Relaxed structures: amorphous As26Sb24Ge20Te30

A learned potential made each cell by melting and quenching, and DFT then relaxed it at 0 K.

A cell of the glass, with its volume free (26 As, 20 Ge, 24 Sb and 30 Te atoms), relaxed in r2SCAN+rVV10:
100
Lattice="14.51 0 0 0 14.51 0 0 0 14.51" pbc="T T T"
Ge 13.195 10.428 0.077
Sb 8.986 13.154 0.148
As 8.122 4.119 0.212
As 6.333 8.243 0.178
Te 1.209 4.468 0.256
Ge 5.688 4.27 0.424
As 6.844 0.194 0.643
Ge 4.686 6.502 0.785
Ge 1.809 13.676 0.841
Te 10.374 6.662 1.417
Te 14.252 0.655 1.546
Te 4.439 10.673 1.709
Sb 13.772 7.206 1.78
Sb 10.678 1.812 1.988
Ge 8.128 7.98 1.978
Te 8.527 10.478 2.283
Te 4.826 2.759 2.368
As 8.366 3.109 2.433
Ge 2.64 4.23 2.418
Te 13.105 9.87 2.626
Sb 2.182 11.939 2.908
Te 1.818 8.055 3.011
Sb 11.467 12.596 2.967
As 3.794 6.31 3.098
As 9.409 14.285 3.172
As 13.345 3.926 3.402
Ge 9.454 5.114 3.372
Sb 6.215 12.941 3.513
Te 3.67 14.148 3.946
As 1.097 3.1 3.987
Te 7.346 6.516 4.108
Te 13.672 14.096 4.067
As 13.048 6.259 4.168
Sb 5.738 10.19 4.26
Ge 10.04 11.467 4.962
Ge 0.56 7.232 5.331
As 12.384 2.807 5.428
Te 10.829 8.904 5.446
Ge 10.36 4.334 5.564
As 1.437 4.867 5.658
Sb 9.35 0.664 5.758
Te 7.966 3.306 6.041
Ge 7.093 13.608 5.973
As 3.77 4.403 6.118
Te 3.631 10.204 6.195
Te 14.39 10.184 6.642
As 11.102 13.027 6.651
Sb 8.48 8.08 6.906
Sb 4.28 6.917 6.962
Sb 7.91 11.283 7.019
Sb 2.894 12.883 6.967
Sb 13.717 12.921 7.133
Sb 14.084 3.805 7.351
As 10.285 5.937 7.441
Te 1.393 1.465 7.491
As 12.668 6.592 7.781
As 5.327 13.804 7.769
Ge 12.207 9.189 7.886
Sb 3.68 2.831 8.413
Sb 1.876 7.044 8.6
As 9.955 12.091 8.581
Te 6.29 6.095 8.803
As 5.84 11.626 8.854
Sb 11.019 2.479 8.981
As 8.676 14.14 9.076
As 9.374 4.538 9.257
Te 9.32 8.799 9.61
As 3.012 12.315 9.611
Te 13.28 13.665 9.92
Ge 3.417 0.325 10.087
Te 2.153 4.561 10.131
As 12.894 6.135 10.19
As 13.854 10.127 10.279
Sb 6.622 8.439 10.48
Ge 7.132 12.876 10.528
Sb 13.19 3.46 10.635
Te 2.831 8.739 10.565
Ge 0.779 12.078 10.679
As 9.84 0.884 10.801
Sb 7.417 2.243 11.214
As 5.7 0.171 11.33
Sb 10.443 6.082 11.259
Sb 11.671 11.232 11.399
Ge 4.25 5.724 11.569
Sb 0.126 8.255 11.974
Te 1.651 0.814 12.138
Te 8.102 11.453 12.474
Te 4.65 3.304 12.72
Te 7.255 6.753 12.709
Te 11.752 4.183 12.979
Te 4.102 11.855 12.989
Ge 1.465 12.632 13.056
Te 11.669 8.791 13.183
Sb 2.64 6.625 13.611
Te 12.631 12.81 13.607
Ge 4.974 14.251 13.637
Ge 8.047 1.859 13.771
As 10.324 0.926 13.942
Te 1.188 9.849 14.101
Ge 3.115 1.245 14.399

A cell of the glass, with its volume free (26 As, 20 Ge, 24 Sb and 30 Te atoms), relaxed in r2SCAN+rVV10:
100
Lattice="14.4062 0 0 0 14.4062 0 0 0 14.4062" pbc="T T T"
Sb 12.532 8.821 0.202
Ge 8.071 1.097 0.253
As 2.977 0.669 0.523
Te 1.738 4.46 0.933
Sb 7.289 5.896 0.88
Te 5.099 9.409 1.185
Ge 3.841 12.869 1.248
As 12.504 11.353 1.345
As 0.552 8.299 1.384
Ge 7.907 8.542 1.526
As 2.029 11.215 1.604
Ge 0.114 12.843 1.674
Te 8.713 11.922 1.924
Sb 13.33 2.547 1.98
Sb 4.52 3.315 2.191
Te 11.046 0.824 2.294
Te 7.462 2.868 2.328
Te 10.794 8.156 2.33
Ge 0.19 6.04 2.374
As 12.368 5.021 2.53
Ge 3.405 7.688 2.579
As 5.215 5.848 2.702
Ge 10.789 10.886 3.273
Te 5.159 13.295 3.442
Ge 6.016 10.409 3.598
Ge 14.223 13.992 3.983
Ge 1.855 11.012 4.067
As 0.362 2.029 4.198
Te 7.541 8.005 4.296
Te 13.99 9.669 4.272
Sb 7.894 0.948 4.457
Te 1.676 5.764 4.517
Te 11.722 13.6 4.721
Ge 6.404 5.551 4.917
Te 3.778 9.417 4.948
Te 9.692 4.736 5.044
Ge 12.343 4.803 4.971
Sb 3.354 0.297 5.281
As 10.051 2.208 5.562
As 1.328 12.869 5.572
Sb 10.146 9.966 5.893
As 13.198 2.68 6.026
Te 6.013 2.248 6.168
Sb 0.772 7.919 6.187
Te 7.649 11.268 6.301
Te 12.576 6.854 6.587
Te 4.549 6.513 6.808
As 11.818 11.731 6.854
As 8.494 13.646 6.889
Te 4.457 13.057 7.279
As 0.501 3.782 7.527
As 7.717 5.159 7.82
Te 1.623 1.412 7.857
As 9.492 2.144 8.017
Sb 7.419 7.827 7.964
Sb 6.49 0.364 8.322
Ge 10.366 13.009 8.344
As 11.536 0.809 8.513
Sb 10.213 4.695 8.609
Te 13.65 10.005 8.624
Sb 4.25 4.362 8.693
Sb 14.331 12.719 8.984
As 1.141 6.78 9.215
Te 9.943 8.494 9.343
Sb 3.569 9.909 9.427
As 13.717 3.545 9.722
Te 6.864 11.519 9.93
As 6.536 4.901 10.019
Sb 13.13 6.126 10.098
Ge 1.152 9.03 10.123
Sb 2.615 12.542 10.167
As 6.189 7.321 10.319
Te 2.754 1.655 10.506
Ge 9.441 11.984 10.492
As 2.813 5.684 10.623
Ge 11.331 0.718 10.955
Ge 1.3 3.784 11.248
Sb 9.268 3.814 11.211
Ge 8.356 7.879 11.351
Te 12.825 13.012 11.493
Te 8.898 14.373 11.523
As 11.698 2.884 12.094
Te 4.228 9.546 12.205
As 0.348 9.615 12.371
As 10.31 10.561 12.433
Ge 6.382 11.107 12.494
Sb 6.539 2.158 12.628
Sb 4.555 0.06 12.768
Te 9.585 6.102 12.868
Sb 2.13 11.52 12.854
Sb 13.407 6.058 13.007
As 8.211 9.557 13.19
Ge 14.378 3.491 13.405
Te 5.245 6.248 13.393
Sb 1.518 7.394 13.453
Sb 4.359 3.619 13.673
Te 0.646 14.34 13.92
Sb 10.601 12.619 14.248
As 6.01 12.794 14.334
Te 10.331 2.776 14.381

A cell of the glass, with its volume free (26 As, 20 Ge, 24 Sb and 30 Te atoms), relaxed in r2SCAN+rVV10:
100
Lattice="14.5134 0 0 0 14.5134 0 0 0 14.5134" pbc="T T T"
Ge 2.684 3.66 0.121
As 7.963 12.705 0.117
Te 1.687 9.137 0.217
Sb 5.329 3.906 0.293
Ge 8.205 10.249 0.308
Sb 10.591 7.467 0.45
As 1.2 11.721 0.45
As 13.801 8.098 0.585
Sb 5.225 6.767 0.855
Te 9.048 3.868 1.129
As 11.643 11.236 1.286
As 10.055 13.216 1.438
As 4.303 0.083 1.71
Te 4.819 10.61 1.942
Ge 6.124 12.937 1.854
Sb 0.332 0.248 1.953
Te 0.949 3.042 2.021
Sb 8.008 1.5 2.34
Ge 7.642 9.315 2.632
Ge 14.431 7.252 2.844
Sb 5.306 2.302 2.941
Te 2.455 6.369 3.084
Te 10.068 8.072 3.115
Ge 6.126 7.318 3.336
Sb 12.451 1.034 3.506
Te 12.734 5.311 3.465
As 8.882 11.282 3.651
Ge 9.456 4.68 3.751
Te 13.972 9.493 4.153
As 3.593 10.527 4.279
Te 7.111 13.204 4.261
Te 12.378 12.869 4.406
Ge 1.212 4.154 4.673
Te 6.984 5.302 4.726
Te 9.156 2.156 4.808
Te 2.857 14.459 4.817
Sb 4.014 7.982 4.911
As 14.015 2.144 5.375
Sb 5.077 1.449 5.731
Sb 11.978 6.766 5.831
As 9.384 10.16 5.751
Ge 3.298 3.483 6.127
As 7.179 9.275 6.255
Sb 5.343 11.286 6.276
As 0.699 9.142 6.456
Te 0.119 5.782 6.7
Sb 0.839 0.314 6.782
As 1.156 11.571 6.828
Te 10.624 4.557 6.944
Ge 11.834 13.141 6.937
Ge 9.669 11.973 7.382
Sb 12.894 2.985 7.687
Te 4.208 5.446 7.702
Te 7.633 13.535 7.826
Sb 10.92 0.896 7.988
As 4.164 9.454 7.967
Te 13.092 9.171 8.108
Ge 13.558 11.768 8.095
Te 2.092 2.364 8.194
As 8.97 6.848 8.555
Ge 7.794 9.01 8.632
Sb 1.937 6.738 8.731
Ge 2.604 11.128 8.815
Te 6.935 2.991 8.884
Te 3.872 13.437 9.289
Te 9.804 10.5 9.52
As 5.733 9.863 9.761
Sb 7.037 5.576 10.003
As 12.458 5.665 10.055
As 14.024 12.849 10.224
Ge 12.164 14.496 10.179
Sb 6.359 12.549 10.338
As 1.246 4.943 10.597
Te 9.87 2.718 10.682
Sb 4.712 2.486 10.797
Te 13.847 1.853 10.86
Sb 10.314 7.059 10.865
Te 1.681 10.028 11.005
As 14.244 6.824 11.256
Ge 12.135 3.698 11.502
As 3.059 6.132 11.808
Sb 12.523 11.258 11.807
Sb 10.429 13.322 11.842
As 8.901 4.93 11.875
Ge 4.602 8.981 11.923
As 5.1 4.749 12.205
Te 6.383 0.893 12.442
Te 7.416 8.977 12.632
Sb 2.334 12.531 12.561
Te 2.249 1.778 12.937
Te 4.878 11.439 13.003
Ge 14.249 6.115 13.614
Ge 4.141 0.052 13.737
As 10.492 9.977 14.028
As 13.551 0.035 14.106
Sb 10.944 0.485 14.124
Te 12.641 4.131 14.051
As 2.14 5.987 14.076
Sb 7.871 6.51 14.126
Ge 13.388 12.106 14.202

A cell of the glass, with its volume free (26 As, 20 Ge, 24 Sb and 30 Te atoms), relaxed in r2SCAN+rVV10:
100
Lattice="14.4477 0 0 0 14.4477 0 0 0 14.4477" pbc="T T T"
Sb 8.194 10.756 0.037
Te 5.731 1.339 0.119
Ge 1.293 9.468 0.603
Te 7.047 4.473 0.655
Te 8.642 7.963 0.735
As 9.549 3.51 1.146
Te 2.119 2.116 1.22
Te 12.646 2.537 1.284
Sb 1.873 4.994 1.43
Sb 5.686 11.077 1.422
Te 8.489 14.012 1.494
Te 12.876 10.463 1.686
As 12.433 6.298 1.996
Ge 13.933 4.476 2.54
Te 2.595 12.72 2.582
Ge 8.796 1.827 2.813
Te 1.367 7.875 2.828
As 12.377 13.682 2.839
Sb 10.062 5.59 2.942
Sb 4.79 7.234 2.893
As 4.853 1.916 3.215
Ge 7.749 8.693 3.209
Sb 10.696 11.418 3.246
As 6.98 12.649 3.202
Sb 13.068 8.341 3.643
Ge 4.849 13.878 3.612
Te 3.378 4.989 3.882
As 10.113 8.529 3.902
Sb 1.244 1.345 4.166
Sb 10.899 0.913 4.277
As 6.998 2.613 4.296
Te 7.018 6.239 4.33
Sb 4.122 9.602 4.547
As 1.345 11.345 4.452
Ge 13.747 12.744 4.644
Sb 0.084 3.9 5.063
As 3.619 1.908 5.4
Te 10.068 4.44 5.543
Sb 6.762 10.28 5.593
Te 12.006 11.177 5.789
Te 9.231 13.805 5.997
Ge 7.02 0.893 6.072
As 4.652 14.111 6.081
Sb 12.17 2.675 6.192
Ge 2.311 12.725 6.388
Ge 7.511 7.729 6.477
Sb 10.108 8.639 6.519
As 4.012 7.978 6.623
Te 0.066 14.366 6.597
Te 12.371 6.934 6.853
Sb 1.662 6.877 7.165
Sb 4.772 4.971 7.502
Sb 14.28 9.05 7.536
As 7.624 2.141 8.154
Te 6.142 11.197 8.222
Te 7.215 6.023 8.417
Ge 4.097 9.609 8.414
Te 1.093 2.593 8.693
Te 2.031 11.306 8.702
Ge 5.389 2.815 8.969
As 7.928 14.309 9.015
Te 9.824 11.25 9.144
Te 11.901 0.366 9.304
Te 11.63 3.79 9.449
Sb 12.508 11.999 9.459
Sb 3.563 0.894 9.573
Sb 2.967 6.092 9.618
Ge 0.181 0.346 9.975
Sb 14.308 4.793 10.096
As 9.933 7.481 10.151
As 13.797 9.205 10.189
As 4.626 8.136 10.291
Ge 9.057 3.853 10.49
As 12.369 7.215 10.562
Te 6.043 13.985 10.859
Sb 9.714 14.322 11.137
Ge 9.702 9.668 11.244
Te 5.767 3.953 11.323
As 1.14 7.958 11.366
Sb 3.112 9.745 11.823
As 9.316 5.933 11.981
Te 7.196 10.091 11.968
As 2.858 0.87 12.19
As 0.461 1.408 12.241
Ge 6.863 1.714 12.204
Ge 12.573 11.816 12.193
As 9.245 2.145 12.395
As 0.357 3.892 12.591
Te 0.636 12.102 12.759
Ge 12.392 7.825 12.924
Sb 12.193 3.589 13.076
Ge 7.113 6.59 13.245
As 11.185 9.998 13.224
Ge 3.718 2.877 13.509
As 0.252 7.516 13.626
Te 11.696 13.834 13.621
As 11.041 5.95 13.827
Te 4.643 13.1 14.097
Te 3.7 8.405 14.191
Ge 14.338 14.35 14.329

A cell of the glass, with its volume free (26 As, 20 Ge, 24 Sb and 30 Te atoms), relaxed in r2SCAN+rVV10:
100
Lattice="14.431 0 0 0 14.431 0 0 0 14.431" pbc="T T T"
As 2.733 7.929 0.177
As 4.573 4.554 0.418
Te 8.856 0.673 0.52
Te 0.524 3.972 0.471
Ge 9.387 9.753 0.561
Sb 12.554 14.185 0.954
Sb 6.236 1.616 1.155
Sb 0.885 0.772 1.337
As 7.451 11.013 1.302
As 4.834 8.505 1.499
Sb 8.704 4.007 1.887
Ge 12.459 7.382 1.892
Sb 12.638 4.572 2.165
Te 2.045 12.711 2.38
Te 7.778 6.592 2.547
As 10.333 8.569 2.501
Sb 4.946 6.006 2.678
Te 13.164 12.008 2.736
As 5.511 13.251 2.809
Te 11.627 1.562 3.145
Te 1.723 6.426 3.066
Te 3.259 2.324 3.223
Ge 6.583 9.658 3.415
Te 13.789 8.594 3.91
Ge 3.533 14.244 3.896
As 7.308 0.055 3.963
Sb 9.272 12.724 3.963
Sb 11.44 10.207 4.204
As 4.878 11.305 4.189
Te 7.081 3.385 4.451
Sb 14.373 5.041 4.734
Te 10.659 5.785 4.788
Sb 2.721 8.563 4.915
Ge 13.486 1.388 4.984
Ge 7.909 5.894 5.254
Sb 1.445 2.669 5.426
As 8.09 10.826 5.43
Sb 13.223 13.129 5.535
Te 5.483 8.127 5.593
Sb 1.185 11.513 5.742
As 9.149 2.414 5.949
As 6.232 14.256 6.112
As 10.331 13.591 6.336
As 6.028 11.787 6.355
Te 4.409 4.425 6.52
Te 2.988 13.646 6.464
As 12.079 2.242 6.922
As 1.79 7.045 6.895
Ge 11.302 4.578 7.001
Ge 9.713 11.382 7.266
Sb 11.171 9.106 7.514
Sb 8.304 0.445 7.591
As 8.979 4.16 7.74
Te 8.488 8.001 7.681
Ge 4.188 6.805 7.776
As 14.123 10.526 7.798
As 13.903 14.321 8.294
Ge 1.376 8.872 8.471
Sb 5.897 3.256 8.609
Te 12.811 5.979 8.609
Te 1.457 3.73 8.685
Ge 13.635 2.302 8.858
Te 3.63 10.199 8.903
Te 8.219 11.865 9.373
Sb 3.477 1.796 9.479
Sb 1.444 13.412 9.81
Sb 11.961 13.493 9.926
Te 9.322 2.757 9.95
Te 6.456 5.618 10.12
Sb 8.183 9.16 10.232
Ge 10.982 6.348 10.541
Te 11.078 9.071 10.496
Sb 13.917 11.394 10.526
Te 4.95 13.106 10.526
Sb 3.444 6.43 10.764
Te 0.76 7.768 10.786
As 12.423 2.868 11.023
Ge 4.026 9.088 11.233
As 0.714 0.877 11.544
Ge 8.854 4.956 11.529
Sb 7.283 14.192 11.814
As 12.744 0.598 12.013
Sb 0.097 4.326 12.103
Te 3.883 2.642 12.206
As 5.96 10.14 12.458
Ge 12.409 5.944 12.593
Ge 3.76 13.169 12.946
As 2.425 9.813 13.008
As 5.248 0.692 13.277
Ge 4.304 6.481 13.343
Te 10.458 11.579 13.418
Ge 1.426 13.96 13.43
Te 8.734 7.59 13.548
Te 14.135 12.027 13.612
Ge 6.138 8.095 13.825
Te 10.905 4.162 13.893
Te 12.974 8.183 13.878
Ge 8.134 12.679 14.005
As 4.346 11.09 14.102
As 6.881 3.82 14.26

A cell of the glass, with its volume free (26 As, 20 Ge, 24 Sb and 30 Te atoms), relaxed in r2SCAN+rVV10:
100
Lattice="14.5966 0 0 0 14.5966 0 0 0 14.5966" pbc="T T T"
As 6.075 11.052 0.143
Sb 7.185 13.463 0.096
Sb 10.416 3.704 0.204
Te 4.217 2.51 0.364
Te 10.398 10.237 0.548
As 0.878 0.231 0.62
Te 4.955 6.763 1.036
Sb 7.811 9.28 1.134
Sb 11.229 14.353 1.107
Ge 2.391 5.624 1.349
Te 14.494 3.512 1.574
Sb 7.351 2.385 1.727
Sb 12.992 7.2 2.277
Sb 4.127 14.08 2.443
Te 1.196 7.839 2.505
Sb 0.558 12.982 2.459
Te 9.132 5.875 2.799
Te 12.439 12.532 2.853
Sb 6.994 14.373 2.906
Te 9.915 1.963 3.117
As 12.663 4.669 3.093
Sb 6.393 4.722 3.26
Te 3.879 11.444 3.411
Te 8.196 10.867 3.481
Te 3.075 4.223 3.578
Te 0.551 0.561 4.423
As 12.214 8.351 4.553
As 3.214 0.785 4.682
Sb 9.521 7.773 4.846
Ge 5.979 10.919 4.877
As 5.51 6.97 5.208
As 13.862 4.547 5.26
Ge 10.003 3.537 5.403
Ge 1.18 7.649 5.398
Ge 3.175 6.065 5.468
Te 14.185 10.911 5.463
Te 6.537 3.145 5.648
Ge 12.726 6.555 6.159
As 12.397 2.778 6.251
Ge 0.825 13.143 6.268
As 3.287 13.484 6.299
Ge 5.108 9.097 6.357
As 10.714 12.534 6.389
Te 6.649 12.952 6.47
Te 2.607 9.62 6.578
Te 9.088 1.434 7.107
Te 10.321 6.227 7.137
As 12.209 10.735 7.2
Sb 6.189 5.395 7.341
As 8.279 9.423 7.617
Ge 8.726 11.83 7.657
Te 3.434 4.729 7.767
Sb 11.484 14.58 7.899
Te 14.426 7.21 8.104
Sb 2.934 0.767 8.252
As 12.187 3.843 8.507
As 6.017 9.853 8.52
As 14.531 13.606 8.524
Sb 5.798 0.922 8.626
Sb 0.289 4.494 8.648
As 13.871 11.261 8.957
Sb 9.05 3.393 9.21
Te 2.297 12.901 9.568
As 5.544 7.702 9.663
Ge 9.03 8.962 9.902
As 8.398 12.773 9.948
Te 6.268 3.35 10.051
Te 11.521 8.329 10.235
As 12.678 2.089 10.274
As 7.814 6.852 10.279
As 10.601 13.786 10.306
Te 1.997 9.095 10.712
Ge 10.282 1.592 10.848
As 0.092 5.499 11.188
As 4.802 12.545 11.349
Sb 6.375 0.133 11.355
Te 2.18 1.968 11.359
Sb 12.669 11.508 11.376
As 8.698 10.868 11.506
Sb 14.211 13.963 11.761
As 3.81 5.555 11.866
Ge 13.013 3.877 11.951
Ge 5.4 8.647 11.956
Te 10.667 5.108 12.178
Ge 0.01 9.8 12.327
Ge 6.334 10.862 12.304
Ge 4.205 1.035 12.767
Te 7.507 7.311 12.901
Ge 11.066 7.811 12.889
Sb 1.774 4.269 12.973
Sb 3.132 7.865 13.097
Te 9.195 1.615 13.258
Te 13.723 7.61 13.484
Ge 1.434 13.11 13.506
As 3.857 13.306 13.508
Sb 5.666 4.786 13.701
Sb 9.84 12.668 13.837
Ge 13.271 0.318 14.116
Ge 12.891 2.788 14.2
Te 1.099 10.744 14.545
